Relaxed structures from a DFT study of interstitial H near the interface of amorphous HfO2 on amorphous SiO2

They can include metastable forms and reference structures, such as a clean host or a free molecule. Learned potentials proposed many of the starting structures, and made any amorphous part.

A periodic cell (HHf40O150Si35, net moment 1 μB), relaxed in r2SCAN:
226
Lattice="11 0 0 0 11 0 0 0 24.3671" pbc="T T T"
O 7.058 3.659 0.062
Hf 7.979 7.33 0.136
Si 8.037 2.357 0.181
Hf 3.341 10.809 0.261
O 0.928 8.624 0.486
O 1.204 3.269 0.559
H 0.852 1.055 0.652
O 7.083 1.224 0.925
Hf 4.29 7.611 0.947
O 9.346 2.783 1.075
Hf 10.559 4.679 1.127
Hf 10.627 10.017 1.145
O 1.343 0.432 1.214
O 6.207 8.06 1.21
O 8.657 5.788 1.394
O 9.029 8.688 1.397
Hf 7.275 10.119 1.512
O 3.397 9.39 1.835
O 3.9 0.924 1.9
O 9.168 0.177 1.98
Hf 2.342 2.376 2.194
O 0.493 6.053 2.188
O 4.327 3.36 2.488
O 3.403 6.773 2.526
Hf 5.723 1.938 2.73
O 0.181 9.178 2.949
O 5.798 10.789 2.889
O 7.454 2.966 2.976
Hf 9.32 1.93 3.125
O 0.378 2.008 3.116
O 2.052 4.102 3.147
O 9.813 4.172 3.23
Hf 7.886 4.97 3.173
Hf 1.592 7.623 3.28
O 7.563 9.192 3.301
Hf 9.352 8.338 3.522
O 5.965 5.483 3.559
Hf 3.662 10.515 3.552
Hf 3.915 5.074 3.671
O 2.562 1.158 3.973
Hf 0.447 5.085 4.216
O 8.206 0.586 4.34
O 8.312 6.68 4.268
O 10.877 7.151 4.462
O 2.734 8.874 4.47
O 5.407 1.682 4.655
O 2.21 6.137 4.772
Hf 6.643 10.154 4.852
Hf 1.048 1.905 5.139
O 9.939 2.255 5.228
O 4.661 10.234 5.24
O 3.916 3.914 5.345
O 7.631 4.427 5.397
O 6.134 8.227 5.395
O 9.251 9.084 5.397
O 1.304 3.827 5.649
O 4.518 6.324 5.558
Hf 6.552 6.26 5.576
O 0.267 0.106 5.772
O 10.195 5.271 6.023
Hf 9.164 0.331 6.119
Hf 4.106 8.383 6.117
Hf 9.852 7.245 6.288
Hf 4.447 2.222 6.359
Hf 9.057 3.632 6.544
Hf 2.732 5.179 6.569
O 2.445 1.63 6.68
O 7.258 10.673 6.695
O 8.007 6.754 7.028
O 8.353 1.841 7.185
O 0.488 8.005 7.159
O 2.752 9.724 7.369
Hf 0.788 10.037 7.365
O 3.198 7.013 7.48
O 4.881 0.583 7.551
O 5.915 2.909 7.603
O 9.75 10.325 7.826
O 5.079 8.76 7.875
O 0.035 3.053 7.958
O 3.42 3.683 7.957
O 1.262 5.49 8.014
O 5.794 5.763 8.138
Hf 6.752 1.009 8.251
Hf 1.84 2.249 8.546
O 8.794 4.242 8.473
O 0.852 0.485 8.77
Hf 1.708 7.383 8.819
Hf 7.768 6.03 8.932
Hf 4.026 10.34 8.948
Hf 5.093 4.028 9.239
Hf 10.812 4.623 9.202
O 9.787 6.513 9.184
Hf 4.902 7.371 9.312
O 3.333 1.262 9.523
O 0.442 8.938 9.555
O 6.098 10.451 9.591
O 8.424 1.15 9.676
O 3.192 8.501 9.675
O 6.944 7.616 9.783
Hf 10.045 10.852 9.786
O 3.747 5.817 9.933
O 5.96 2.214 10.057
O 6.873 4.642 10.212
O 1.375 3.534 10.276
O 1.042 6.252 10.489
Hf 7.967 2.943 10.596
O 9.059 9.273 10.661
O 9.838 3.721 10.886
Hf 10.401 7.676 10.853
O 3.985 3.65 11.019
Hf 7.044 9.351 10.988
O 10.787 0.909 11.232
O 5.129 8.319 11.289
O 3.909 10.583 11.272
Hf 4.198 1.671 11.393
Hf 2.588 5.071 11.457
Hf 0.264 2.641 11.908
O 8.973 6.626 11.859
Si 4.186 9.295 12.201
O 7.34 10.891 12.164
O 2.365 1.893 12.33
O 7.842 2.45 12.456
O 0.346 7.918 12.541
O 5.424 1.562 12.916
Si 6.991 1.19 13.046
O 1.056 4.371 12.968
O 3.495 5.914 13.006
O 7.263 8.195 12.965
O 2.923 8.694 13.01
Si 8.398 7.038 13.289
O 5.218 9.726 13.416
Si 1.86 1.446 13.838
O 0.344 1.961 13.805
O 1.979 10.873 13.999
O 7.718 5.835 14.121
Si 0.058 7.631 14.093
Si 6.181 8.66 14.146
O 9.683 4.166 14.255
O 9.45 7.786 14.277
Si 0.275 4.592 14.419
Si 4.337 6.036 14.37
O 5.382 7.298 14.428
Si 2.301 9.361 14.365
O 7.426 0.92 14.58
O 5.081 4.604 14.592
O 0.45 6.176 14.635
O 2.833 2.171 14.887
O 0.954 8.68 14.921
Si 8.422 4.756 15.114
O 7.075 9.376 15.292
O 3.389 9.302 15.559
O 7.25 3.796 15.724
Si 7.692 10.848 15.731
O 0.75 3.938 15.818
O 3.489 6.281 15.751
Si 5.633 3.899 15.95
O 9.254 10.928 16.194
O 4.986 2.44 16.267
Si 3.431 2.001 16.374
O 9.131 5.473 16.377
O 0.349 1.472 16.804
O 3.121 0.52 16.915
Si 3.384 9.945 17.038
O 6.901 0.262 17.071
Si 0.943 2.979 17.097
O 5.109 4.814 17.205
Si 4.237 6.196 17.195
Si 10.058 0.676 17.395
O 2.544 2.943 17.356
O 5.354 7.344 17.439
O 4.81 9.834 17.706
Si 8.964 5.718 17.954
O 2.399 9.088 17.989
O 9.208 1.806 18.224
O 7.657 6.551 18.24
Si 6.208 10.366 18.197
O 3.139 6.482 18.352
O 0.212 3.481 18.463
O 10.239 6.543 18.482
O 10.444 10.569 18.519
Si 6.467 7.514 18.601
O 7.041 9.03 18.581
O 8.755 4.33 18.744
Si 2.629 7.875 19.048
Si 9.74 3.104 19.05
O 6.014 0.273 19.499
O 1.242 7.575 19.752
Si 10.691 7.231 19.863
Si 9.961 10.215 20.025
O 5.91 7.093 20.067
O 3.663 8.377 20.21
O 9.901 8.613 20.18
O 8.506 10.816 20.369
Si 7.093 0.538 20.65
O 9.73 2.884 20.672
O 7.265 2.126 20.768
O 10.427 6.198 21.089
Si 4.755 7.566 21.099
O 0.026 10.89 21.059
Si 8.412 2.869 21.625
O 3.973 6.307 21.751
O 6.457 0.001 22.018
O 7.837 4.327 22.007
O 5.475 8.538 22.201
Si 0.485 0.298 22.539
O 1.041 7.531 22.533
O 1 1.852 22.614
Si 10.663 6.602 22.645
O 5.204 4.206 22.677
O 2.605 4.131 22.78
Si 3.898 5.15 22.901
O 1.798 10.282 22.929
O 8.595 2.051 23.035
Si 6.159 9.779 22.988
Si 6.699 4.601 23.14
O 9.438 7.476 23.202
Si 1.98 2.822 23.513
O 6.756 6.147 23.524
Si 1.7 8.65 23.455
O 10.81 5.34 23.645
O 10.451 10.917 23.699
O 3.276 8.59 23.796
O 7.489 9.377 23.833
O 3.104 1.806 24.094
O 5.222 10.378 24.186
O 3.949 5.908 24.326

A periodic cell (HHf40O150Si35, charge -1), relaxed in r2SCAN:
226
Lattice="11 0 0 0 11 0 0 0 24.3671" pbc="T T T"
O 7.065 3.691 0.069
Si 8.024 2.379 0.196
Hf 8.034 7.363 0.174
Hf 3.398 10.696 0.29
O 1.191 3.419 0.514
H 0.552 1.23 0.826
O 0.97 8.553 0.819
O 7.05 1.273 0.921
Hf 4.414 7.489 0.867
O 9.335 2.8 1.095
Hf 10.582 4.628 1.146
O 6.305 8.026 1.205
O 9.007 8.707 1.425
Hf 10.894 10.47 1.437
O 8.695 5.836 1.494
Hf 7.273 10.119 1.482
O 3.974 1.023 1.84
O 3.866 9.251 1.791
O 1.932 10.781 1.821
O 9.043 0.163 1.981
Hf 1.941 1.908 1.98
O 0.646 5.869 2.261
O 3.425 6.71 2.412
O 4.393 3.557 2.566
Hf 5.642 2.009 2.706
O 5.807 10.858 2.878
O 7.397 3.049 2.969
O 0.147 1.236 3.065
Hf 9.225 1.898 3.131
Hf 1.517 7.653 3.072
O 0.103 9.18 3.066
O 9.801 4.145 3.225
Hf 7.901 4.995 3.225
O 1.394 3.395 3.324
O 7.51 9.235 3.342
Hf 9.281 8.345 3.441
Hf 3.616 10.468 3.383
O 6.023 5.667 3.623
Hf 4.06 5.174 3.663
O 2.628 1.138 3.971
Hf 0.416 4.965 4.304
O 2.704 8.748 4.32
O 8.159 0.639 4.357
O 8.341 6.718 4.363
O 10.895 7.089 4.355
O 2.195 5.97 4.554
O 5.49 1.68 4.679
Hf 6.551 10.252 4.815
Hf 1.137 1.96 4.995
O 9.978 2.343 5.165
O 4.55 10.239 5.158
O 3.934 3.923 5.321
O 7.616 4.471 5.436
O 6.098 8.281 5.414
O 9.316 9.118 5.358
O 4.485 6.349 5.555
O 0.281 0.182 5.747
Hf 6.55 6.337 5.653
O 1.314 3.87 5.794
O 10.192 5.278 6.014
Hf 9.189 0.331 6.068
Hf 4.067 8.424 6.059
Hf 9.846 7.29 6.184
Hf 4.458 2.213 6.294
Hf 9.05 3.631 6.539
Hf 2.768 5.174 6.544
O 2.443 1.653 6.634
O 7.265 10.68 6.67
O 8.054 6.829 7.051
O 0.461 8.03 7.122
O 8.376 1.839 7.15
O 2.745 9.736 7.323
Hf 0.785 10.074 7.284
O 3.141 7.048 7.414
O 4.883 0.575 7.515
O 5.914 2.898 7.582
O 5.056 8.765 7.845
O 9.762 10.346 7.794
O 3.422 3.721 7.937
O 0.014 3.05 8.002
O 1.263 5.509 8.014
O 5.822 5.793 8.066
Hf 6.764 0.997 8.205
Hf 1.841 2.261 8.481
O 8.794 4.253 8.471
O 0.882 0.479 8.731
Hf 1.682 7.41 8.771
Hf 7.791 6.049 8.921
Hf 4.011 10.354 8.907
Hf 5.108 4.028 9.205
Hf 10.828 4.638 9.205
O 9.79 6.505 9.239
Hf 4.903 7.392 9.285
O 3.337 1.288 9.495
O 8.428 1.145 9.645
O 3.185 8.506 9.643
O 0.427 8.953 9.553
O 6.089 10.454 9.564
Hf 10.073 10.84 9.75
O 6.937 7.618 9.779
O 3.785 5.817 9.9
O 5.967 2.221 10.041
O 6.872 4.652 10.178
O 1.396 3.559 10.27
Hf 7.98 2.945 10.55
O 1.074 6.288 10.488
O 9.062 9.278 10.645
O 9.848 3.724 10.883
Hf 10.419 7.689 10.863
O 4.001 3.66 10.995
Hf 7.048 9.365 10.956
O 10.805 0.918 11.19
O 5.126 8.337 11.275
O 3.902 10.599 11.257
Hf 4.22 1.683 11.361
Hf 2.603 5.086 11.418
Hf 0.285 2.645 11.877
O 9.004 6.634 11.889
O 7.339 10.897 12.137
Si 4.19 9.316 12.188
O 2.388 1.9 12.32
O 7.853 2.457 12.416
O 0.361 7.953 12.553
O 5.44 1.57 12.903
O 7.273 8.208 12.948
Si 7.009 1.2 13.019
O 1.05 4.38 12.957
O 3.494 5.924 12.988
O 2.939 8.712 13.017
Si 8.414 7.065 13.301
O 5.225 9.746 13.403
Si 1.871 1.459 13.823
O 0.349 1.958 13.776
O 1.996 10.888 14.012
O 7.723 5.874 14.145
Si 0.069 7.651 14.099
Si 6.187 8.673 14.121
O 9.671 4.183 14.252
Si 4.335 6.055 14.35
O 9.463 7.821 14.29
Si 0.267 4.602 14.402
O 5.382 7.315 14.401
Si 2.322 9.375 14.375
O 7.493 0.915 14.542
O 5.078 4.623 14.584
O 0.443 6.186 14.628
O 2.823 2.196 14.882
O 0.979 8.685 14.935
Si 8.421 4.777 15.12
O 7.088 9.375 15.27
O 3.405 9.321 15.577
O 7.243 3.815 15.72
O 3.497 6.311 15.736
Si 7.697 10.849 15.713
O 0.733 3.94 15.803
Si 5.626 3.924 15.945
O 4.966 2.474 16.272
O 9.231 10.902 16.27
Si 3.413 2.027 16.373
O 9.133 5.479 16.388
O 0.317 1.483 16.812
O 3.111 0.542 16.907
O 6.824 0.28 16.991
Si 0.911 2.991 17.092
Si 3.371 9.968 17.055
O 5.111 4.849 17.197
Si 4.246 6.236 17.181
Si 10.048 0.679 17.448
O 2.514 2.957 17.356
O 5.373 7.375 17.425
O 4.772 9.862 17.775
Si 8.969 5.735 17.964
O 2.376 9.111 17.998
O 9.175 1.818 18.239
O 7.694 6.623 18.238
Si 6.194 10.413 18.176
O 3.142 6.52 18.332
O 0.172 3.502 18.449
O 10.272 6.511 18.498
Si 6.477 7.557 18.599
O 7.032 9.082 18.571
O 10.494 10.627 18.602
O 8.715 4.348 18.745
Si 9.706 3.125 19.058
Si 2.63 7.898 19.057
O 6.069 0.38 19.435
O 1.254 7.594 19.778
Si 10.707 7.223 19.876
O 5.917 7.114 20.054
O 9.881 8.593 20.143
Si 9.983 10.203 20.09
O 3.673 8.375 20.213
O 8.532 10.842 20.377
Si 7.11 0.551 20.639
O 9.713 2.913 20.676
O 7.26 2.134 20.831
O 10.492 6.187 21.103
Si 4.74 7.522 21.099
O 0.018 10.77 21.205
Si 8.414 2.897 21.659
O 3.954 6.221 21.668
O 6.417 10.902 21.919
O 7.852 4.364 22.032
O 5.434 8.459 22.248
O 0.854 1.799 22.643
O 5.235 4.178 22.627
Si 0.4 0.216 22.713
O 2.621 3.969 22.689
Si 10.596 6.616 22.669
O 0.956 7.558 22.714
Si 3.872 5.051 22.828
Si 6.178 9.725 22.959
O 8.613 2.072 23.058
O 9.331 7.483 23.078
Si 6.694 4.634 23.157
O 1.737 10.242 23.178
Si 1.865 2.771 23.507
O 6.712 6.16 23.607
O 10.682 5.365 23.691
Si 1.625 8.598 23.718
O 7.515 9.357 23.785
O 10.376 10.715 23.826
O 3.237 8.519 23.861
O 2.859 1.681 24.193
O 3.879 5.809 24.237
O 5.288 10.378 24.151

A periodic cell (HHf40O150Si35, charge -1), relaxed in r2SCAN:
226
Lattice="11 0 0 0 11 0 0 0 24.3671" pbc="T T T"
O 7.233 3.89 0.041
Hf 8.169 7.566 0.118
Si 8.022 2.469 0.184
Hf 3.349 10.792 0.244
O 1.199 3.316 0.609
O 6.964 1.424 0.887
Hf 4.471 7.557 0.96
O 1.134 8.474 0.969
O 9.331 2.847 1.103
O 6.353 8.135 1.108
Hf 10.721 4.514 1.215
O 9.125 8.976 1.337
Hf 7.237 10.231 1.429
O 1.776 0.109 1.539
Hf 10.788 10.55 1.581
O 4.058 0.976 1.838
O 3.747 9.345 1.832
O 8.616 6.408 1.881
O 8.92 0.32 1.965
Hf 2.295 2.145 1.982
O 0.693 5.881 2.292
O 4.108 3.438 2.539
O 3.421 6.743 2.473
Hf 5.643 2.04 2.721
O 0.08 1.339 2.878
O 5.876 10.907 2.937
O 7.352 3.129 2.965
Hf 1.504 7.701 3.046
Hf 9.169 1.985 3.134
O 0.03 9.19 3.089
O 9.763 4.228 3.193
O 7.49 9.145 3.206
Hf 7.851 5.104 3.297
Hf 9.211 8.169 3.25
O 1.395 3.466 3.353
Hf 3.693 10.507 3.444
Hf 3.957 5.155 3.685
O 5.923 5.573 3.65
O 2.59 1.131 3.918
Hf 0.371 5.025 4.341
O 10.824 7.1 4.327
O 2.685 8.82 4.345
O 8.125 0.649 4.353
O 8.246 6.713 4.519
O 2.152 6.004 4.61
O 5.368 1.782 4.655
Hf 6.675 10.078 4.803
Hf 1.107 2.001 4.937
O 9.968 2.375 5.136
O 4.67 10.192 5.153
O 3.844 3.917 5.33
O 9.134 9.113 5.252
O 6.088 8.177 5.434
O 7.588 4.444 5.484
O 0.243 0.186 5.624
O 4.423 6.318 5.585
O 1.245 3.879 5.815
Hf 6.49 6.244 5.802
Hf 9.163 0.338 6.033
O 10.138 5.324 6.031
Hf 9.73 7.363 6.138
Hf 4.052 8.399 6.059
Hf 4.414 2.225 6.324
O 2.385 1.642 6.598
Hf 9.066 3.636 6.569
Hf 2.714 5.175 6.575
O 7.259 10.652 6.673
O 8.357 1.833 7.128
O 8.023 6.839 7.131
O 0.402 8.062 7.088
Hf 0.799 10.097 7.154
O 2.745 9.726 7.289
O 3.105 7.044 7.444
O 4.847 0.562 7.507
O 5.888 2.883 7.596
O 9.781 10.302 7.72
O 5.032 8.74 7.843
O 3.386 3.691 7.941
O 10.978 3.044 8.008
O 1.211 5.516 8.031
O 5.807 5.764 8.038
Hf 6.74 0.965 8.184
Hf 1.802 2.235 8.473
O 8.77 4.233 8.494
O 0.866 0.438 8.652
Hf 1.605 7.427 8.756
Hf 3.985 10.337 8.904
Hf 7.774 6.028 8.976
Hf 5.079 3.994 9.232
Hf 10.801 4.62 9.238
O 9.756 6.467 9.321
Hf 4.849 7.37 9.289
O 3.296 1.263 9.495
O 8.397 1.09 9.617
O 3.136 8.493 9.632
O 0.374 8.933 9.596
O 6.051 10.428 9.559
Hf 10.069 10.761 9.693
O 6.877 7.58 9.805
O 3.793 5.768 9.919
O 5.932 2.184 10.049
O 6.839 4.608 10.187
O 1.372 3.535 10.269
Hf 7.957 2.886 10.538
O 1.065 6.284 10.502
O 9.018 9.238 10.637
O 9.82 3.672 10.889
Hf 10.394 7.663 10.919
O 3.964 3.62 11.014
Hf 7.009 9.339 10.961
O 10.808 0.881 11.098
O 5.077 8.312 11.276
O 3.861 10.57 11.265
Hf 4.194 1.645 11.373
Hf 2.571 5.059 11.43
Hf 0.263 2.584 11.866
O 8.987 6.605 11.954
O 7.306 10.865 12.137
Si 4.152 9.289 12.2
O 2.357 1.847 12.325
O 7.838 2.41 12.407
O 0.343 7.933 12.601
O 5.421 1.544 12.912
O 0.994 4.334 12.948
Si 6.989 1.165 13.027
O 3.439 5.881 13.018
O 7.246 8.183 12.968
O 2.919 8.671 13.045
Si 8.39 7.055 13.36
O 5.197 9.725 13.403
Si 1.833 1.398 13.825
O 0.306 1.883 13.754
O 1.954 10.829 14.028
Si 0.049 7.616 14.144
Si 6.146 8.646 14.13
O 7.702 5.884 14.233
O 9.615 4.155 14.273
O 9.446 7.82 14.336
Si 0.216 4.554 14.397
Si 4.29 6.028 14.375
O 5.33 7.292 14.391
Si 2.309 9.327 14.411
O 7.49 0.871 14.542
O 5.045 4.604 14.609
O 0.4 6.134 14.644
O 2.789 2.133 14.882
O 0.981 8.621 14.988
Si 8.394 4.755 15.178
O 7.04 9.339 15.284
O 3.399 9.291 15.607
Si 7.657 10.809 15.728
O 0.698 3.849 15.768
O 7.204 3.796 15.756
O 3.469 6.296 15.77
Si 5.587 3.903 15.973
O 4.932 2.447 16.272
O 9.182 10.821 16.309
Si 3.385 1.985 16.374
O 9.13 5.405 16.461
O 0.287 1.392 16.827
O 3.109 0.504 16.927
O 6.751 0.264 16.974
Si 0.872 2.915 17.069
Si 3.351 9.931 17.092
O 5.06 4.814 17.228
Si 4.227 6.22 17.213
O 2.472 2.909 17.345
O 5.391 7.33 17.421
Si 10.013 0.6 17.479
O 4.74 9.812 17.839
Si 8.956 5.653 18.043
O 2.333 9.089 18.024
O 9.13 1.757 18.223
Si 6.171 10.392 18.184
O 7.705 6.585 18.296
O 0.126 3.452 18.404
O 3.135 6.528 18.371
O 7.047 9.07 18.523
O 10.278 6.366 18.615
Si 6.489 7.546 18.598
O 10.437 10.582 18.672
O 8.674 4.262 18.81
Si 9.692 3.04 19.053
Si 2.594 7.893 19.105
O 6.061 0.361 19.443
O 1.217 7.585 19.836
Si 10.681 7.158 19.958
O 5.908 7.166 20.058
O 9.78 8.495 20.118
Si 9.903 10.104 20.143
O 3.637 8.393 20.247
O 8.46 10.761 20.447
Si 7.083 0.576 20.656
O 9.807 2.764 20.655
O 7.327 2.153 20.785
Si 4.755 7.594 21.122
O 10.505 6.194 21.251
O 10.919 10.552 21.315
Si 8.512 2.847 21.638
O 4.025 6.317 21.778
O 6.33 0.068 21.971
O 8.101 4.368 21.956
O 5.472 8.585 22.203
O 1.245 1.507 22.457
O 5.517 4.35 22.499
Si 0.514 0.11 22.711
H 0.688 3.679 22.722
Si 10.653 6.636 22.806
O 2.974 3.988 22.853
Si 4.127 5.104 22.891
O 1.166 7.268 22.937
Si 6.965 4.766 23.049
Si 6.163 9.835 22.967
O 8.597 2.058 23.068
O 9.621 7.797 23.16
O 1.73 10.019 23.182
Si 1.794 2.884 23.319
O 7.104 6.304 23.41
O 7.555 9.496 23.728
Si 1.741 8.456 23.838
O 10.396 5.462 23.91
O 3.357 8.474 23.904
O 10.568 0.027 23.999
O 2.877 1.806 24.232
O 5.306 10.414 24.224
O 4.289 5.843 24.325

A periodic cell (HHf40O150Si35, net moment 1 μB), relaxed in r2SCAN:
226
Lattice="11 0 0 0 11 0 0 0 24.3671" pbc="T T T"
O 7.192 3.837 0.128
Si 8.053 2.45 0.215
Hf 8.035 7.469 0.188
Hf 3.362 10.755 0.211
O 1.435 3.189 0.522
O 0.926 8.745 0.725
O 7.02 1.369 0.915
Hf 4.344 7.595 0.935
O 9.396 2.825 1.097
O 1.682 0.337 1.241
Hf 10.916 4.404 1.234
O 6.225 8.102 1.179
O 9.084 8.913 1.32
Hf 7.265 10.187 1.44
Hf 10.816 10.476 1.467
O 4.025 0.932 1.868
O 8.583 6.371 1.901
O 3.528 9.32 1.89
O 8.98 0.259 1.972
Hf 2.3 2.089 2.139
O 0.706 5.898 2.272
O 3.432 6.735 2.507
O 4.133 3.401 2.55
Hf 5.668 2.002 2.728
O 0.141 1.336 2.937
O 5.879 10.844 2.947
O 7.388 3.067 2.995
O 0.098 9.143 3.038
Hf 9.207 1.923 3.141
O 9.807 4.198 3.183
Hf 1.571 7.677 3.195
Hf 9.246 8.134 3.241
O 7.517 9.095 3.207
O 1.393 3.495 3.298
Hf 7.884 5.051 3.328
Hf 3.773 10.48 3.51
Hf 3.99 5.13 3.707
O 5.951 5.51 3.686
O 2.551 1.029 3.949
O 8.147 0.603 4.362
Hf 0.354 5.024 4.359
O 10.857 7.099 4.364
O 2.732 8.802 4.445
O 8.289 6.676 4.528
O 5.302 1.733 4.635
O 2.153 6.006 4.614
Hf 6.736 10.002 4.833
Hf 1.071 1.954 4.993
O 9.973 2.339 5.16
O 4.739 10.148 5.207
O 3.826 3.884 5.325
O 9.129 9.091 5.252
O 7.623 4.409 5.504
O 6.124 8.118 5.471
O 4.436 6.275 5.605
O 0.25 0.154 5.682
O 1.247 3.858 5.783
Hf 6.51 6.186 5.836
O 10.149 5.31 6.046
Hf 9.166 0.314 6.069
Hf 4.094 8.364 6.12
Hf 9.727 7.349 6.165
Hf 4.408 2.204 6.351
O 2.378 1.63 6.617
Hf 9.095 3.609 6.616
Hf 2.719 5.153 6.595
O 7.27 10.627 6.697
O 8.357 1.815 7.148
O 0.41 8.032 7.102
O 8.035 6.812 7.153
Hf 0.799 10.061 7.224
O 2.751 9.707 7.334
O 4.848 0.546 7.527
O 3.116 7.018 7.458
O 5.888 2.873 7.594
O 9.771 10.274 7.749
O 3.391 3.672 7.94
O 5.051 8.723 7.891
O 10.976 3.048 7.995
O 1.223 5.49 8.038
O 5.825 5.751 8.053
Hf 6.737 0.954 8.21
Hf 1.797 2.223 8.508
O 8.77 4.219 8.525
O 0.844 0.447 8.684
Hf 1.621 7.402 8.778
Hf 3.995 10.319 8.942
Hf 7.784 6.023 9.01
Hf 5.086 3.984 9.245
Hf 10.804 4.612 9.261
O 9.77 6.459 9.328
Hf 4.863 7.353 9.34
O 3.295 1.249 9.503
O 8.402 1.093 9.635
O 0.389 8.925 9.585
O 6.061 10.426 9.587
O 3.146 8.467 9.66
Hf 10.053 10.773 9.724
O 6.891 7.577 9.836
O 3.794 5.749 9.923
O 5.937 2.179 10.049
O 6.834 4.607 10.21
O 1.366 3.512 10.275
O 1.068 6.263 10.511
Hf 7.955 2.889 10.562
O 9.027 9.239 10.658
O 9.822 3.669 10.907
Hf 10.402 7.667 10.928
O 3.963 3.608 11.015
Hf 7.019 9.339 10.998
O 10.801 0.872 11.137
O 5.085 8.307 11.3
O 3.857 10.558 11.271
Hf 4.18 1.637 11.389
Hf 2.573 5.043 11.451
Hf 0.256 2.578 11.899
O 8.984 6.621 11.955
Si 4.154 9.285 12.219
O 7.318 10.879 12.156
O 2.353 1.853 12.342
O 7.829 2.423 12.429
O 0.352 7.938 12.603
O 5.41 1.545 12.913
Si 6.979 1.176 13.044
O 1.007 4.332 12.963
O 3.461 5.884 13.006
O 7.253 8.201 12.993
O 2.923 8.67 13.064
Si 8.396 7.065 13.37
O 5.202 9.735 13.411
O 0.309 1.883 13.783
Si 1.841 1.411 13.852
O 1.985 10.843 14.044
O 7.708 5.891 14.237
Si 0.058 7.628 14.15
Si 6.147 8.66 14.154
O 9.625 4.167 14.276
O 9.456 7.827 14.341
Si 0.225 4.566 14.413
Si 4.3 6.034 14.372
O 5.335 7.301 14.403
Si 2.318 9.336 14.428
O 7.445 0.898 14.568
O 5.057 4.612 14.612
O 0.419 6.147 14.644
O 2.788 2.169 14.899
O 0.981 8.641 14.994
Si 8.405 4.768 15.186
O 7.026 9.365 15.313
O 3.407 9.297 15.624
O 3.452 6.296 15.749
O 7.213 3.818 15.778
O 0.695 3.869 15.792
Si 7.628 10.842 15.755
Si 5.593 3.924 15.986
O 4.926 2.474 16.297
O 9.159 10.883 16.313
Si 3.379 2.013 16.394
O 9.16 5.427 16.456
O 3.091 0.524 16.923
O 0.269 1.426 16.868
O 6.736 0.294 17.014
Si 0.861 2.946 17.102
Si 3.338 9.953 17.101
O 5.062 4.85 17.228
Si 4.2 6.237 17.198
O 2.462 2.927 17.374
O 5.326 7.383 17.418
Si 9.985 0.636 17.497
O 4.715 9.848 17.869
Si 8.93 5.708 18.025
O 2.312 9.107 18.023
O 7.635 6.594 18.205
Si 6.149 10.413 18.213
O 9.126 1.786 18.288
O 0.111 3.495 18.435
O 3.1 6.53 18.351
O 7.027 9.085 18.529
O 10.195 6.492 18.63
Si 6.451 7.568 18.571
O 10.377 10.558 18.648
O 8.657 4.322 18.806
Si 9.667 3.103 19.079
Si 2.579 7.899 19.085
O 6.023 0.348 19.497
O 1.217 7.58 19.833
O 5.908 7.173 20.048
Si 10.68 7.19 19.997
H 2.065 4.519 20.087
O 3.628 8.391 20.231
Si 9.897 10.175 20.157
O 9.866 8.565 20.305
O 8.429 10.763 20.474
Si 7.05 0.565 20.701
O 9.729 2.889 20.697
O 7.264 2.147 20.824
Si 4.741 7.587 21.094
O 10.526 6.133 21.226
O 10.913 10.856 21.224
Si 8.417 2.903 21.659
O 4.011 6.283 21.718
O 6.327 0.035 22.03
O 7.893 4.386 22.017
O 5.422 8.551 22.227
O 1.04 1.823 22.599
Si 0.448 0.291 22.678
O 2.702 4.074 22.737
O 5.306 4.246 22.709
Si 10.719 6.495 22.799
O 1.096 7.407 22.803
Si 3.958 5.139 22.881
Si 6.151 9.779 22.994
O 1.725 10.218 22.999
O 8.587 2.103 23.075
Si 6.785 4.706 23.167
O 9.505 7.391 23.284
Si 2.139 2.709 23.419
O 6.83 6.243 23.558
Si 1.629 8.645 23.66
O 7.537 9.393 23.742
O 10.798 5.226 23.83
O 10.471 0.031 23.908
O 3.286 1.671 23.86
O 3.246 8.611 23.874
O 3.96 5.902 24.299
O 5.329 10.332 24.297
